Relaxed structures: Fm-3m Ir(100) on F-43m ZnS(100)

4 cells of Ir(100) on 2 of ZnS(100), with [01-1] along [001]; the film is strained by −0.9% and −0.9% in the plane and +0.8% along its normal. The learned potential PET-MAD placed the film on the substrate, for up to three pairs of terminations. DFT then relaxed up to 6 Å on each side of the interface, with the rest of the substrate held and the rest of the film rigid, and the same atoms of each slab alone.

The interface (Ir28S14Zn14), relaxed in r2SCAN+rVV10:
56
Lattice="3.7975 3.7975 0 -3.7975 3.7975 0 0 0 44.8" pbc="T T F"
S -0.004 1.899 6.659
Zn -0.004 0.452 8.269
Zn -0.002 3.349 8.267
S -1.901 3.801 9.53
S 1.893 3.801 9.532
Zn -1.876 5.699 10.885
Zn 1.87 5.699 10.886
S -0.003 1.899 12.212
S -0.003 5.697 12.241
Zn 0 0 13.568
Zn 0 3.797 13.568
S -1.899 3.798 14.91
S 1.899 3.797 14.91
Zn -1.899 1.899 16.253
Zn 1.899 1.899 16.253
S 0 1.899 17.595
S 0 5.696 17.595
Zn 0 0 18.938
Zn 0 3.797 18.938
S -1.899 3.776 20.249
S 1.899 3.815 20.303
Zn -1.899 5.648 21.572
Zn -1.899 1.944 21.659
S 0.053 1.936 22.966
S -0.053 5.734 22.966
Zn 0.487 3.905 24.34
Zn 3.308 3.905 24.34
S -1.9 3.011 25.285
Ir 1.897 4.771 26.435
Ir 0.009 2.926 26.68
Ir -1.9 4.86 26.695
Ir -0.011 6.724 26.681
Ir 1.898 2.968 28.536
Ir -0.001 1.04 28.554
Ir -1.9 2.92 28.554
Ir -0.001 4.837 28.554
Ir -0.003 2.936 30.485
Ir -1.9 4.836 30.48
Ir 1.898 4.842 30.471
Ir 0.001 6.734 30.485
Ir -0.001 1.04 32.41
Ir -1.9 2.939 32.41
Ir 1.898 2.939 32.41
Ir -0.001 4.838 32.41
Ir -0.001 2.938 34.353
Ir -1.9 4.837 34.353
Ir 1.898 4.837 34.353
Ir -0.001 6.735 34.353
Ir 0.001 1.038 36.291
Ir -1.898 2.937 36.291
Ir 1.899 2.937 36.291
Ir 0.001 4.836 36.291
Ir 0.003 2.937 38.135
Ir -1.895 4.835 38.135
Ir 1.902 4.835 38.135
Ir 0.003 6.734 38.135

The strained slab of Fm-3m Ir(100) alone (Ir28), relaxed in r2SCAN+rVV10:
28
Lattice="3.7975 3.7975 0 -3.7975 3.7975 0 0 0 25.6" pbc="T T F"
Ir -0.002 2.947 7.094
Ir -1.901 4.846 7.093
Ir 1.897 4.846 7.094
Ir -0.002 6.744 7.094
Ir -0.002 1.048 8.925
Ir -1.9 2.947 8.925
Ir 1.897 2.947 8.925
Ir -0.002 4.846 8.925
Ir -0.002 2.947 10.872
Ir -1.901 4.846 10.872
Ir 1.897 4.846 10.872
Ir -0.002 6.745 10.872
Ir -0.002 1.049 12.8
Ir -1.901 2.947 12.8
Ir 1.896 2.947 12.8
Ir -0.002 4.846 12.8
Ir -0.002 2.946 14.743
Ir -1.901 4.845 14.743
Ir 1.896 4.845 14.743
Ir -0.002 6.744 14.743
Ir -0.001 1.047 16.681
Ir -1.899 2.946 16.681
Ir 1.898 2.946 16.681
Ir -0.001 4.844 16.681
Ir 0.002 2.945 18.524
Ir -1.897 4.844 18.524
Ir 1.901 4.844 18.524
Ir 0.002 6.743 18.524

The interface (Ir28S14Zn14), relaxed in r2SCAN+rVV10:
56
Lattice="3.7975 3.7975 0 -3.7975 3.7975 0 0 0 44.8" pbc="T T F"
Zn 1.893 1.901 7.248
S -0.215 1.901 7.449
S 0.205 5.699 7.445
Zn -0.002 0.001 8.835
Zn -0.002 3.801 8.835
S -1.901 3.815 10.187
S 1.896 3.783 10.186
Zn -1.898 1.899 11.526
Zn 1.899 1.901 11.547
S 0 1.899 12.869
S 0 5.696 12.869
Zn 0 0 14.212
Zn 0 3.797 14.212
S -1.899 3.798 15.554
S 1.899 3.797 15.554
Zn -1.899 1.899 16.897
Zn 1.899 1.899 16.897
S 0 1.899 18.24
S 0 5.696 18.24
Zn -3.797 3.797 19.593
Zn 0.001 3.797 19.572
S -1.881 3.797 20.927
S 1.883 3.797 20.927
Zn -1.898 1.898 22.292
Zn -1.898 5.696 22.292
S 0.001 1.634 23.597
S 0.001 5.964 23.597
Zn 0 3.799 24.281
Ir 0 1.857 25.988
Ir 0 5.741 25.987
Ir -1.894 3.799 26.122
Ir 1.894 3.799 26.122
Ir 0 0.001 27.937
Ir -1.899 1.9 27.92
Ir 1.899 1.9 27.92
Ir 0 3.799 27.916
Ir 0 1.901 29.867
Ir -1.899 3.799 29.879
Ir 1.899 3.799 29.879
Ir 0 5.697 29.867
Ir 0 0.001 31.8
Ir -1.899 1.9 31.8
Ir 1.899 1.9 31.8
Ir 0 3.799 31.8
Ir 0 1.899 33.743
Ir -1.899 3.798 33.743
Ir 1.899 3.798 33.743
Ir 0 5.697 33.743
Ir -1.897 1.898 35.681
Ir -3.796 3.797 35.681
Ir 0.002 3.797 35.681
Ir -1.897 5.696 35.681
Ir 0.004 1.898 37.524
Ir -1.894 3.797 37.524
Ir 1.903 3.797 37.524
Ir 0.004 5.695 37.524
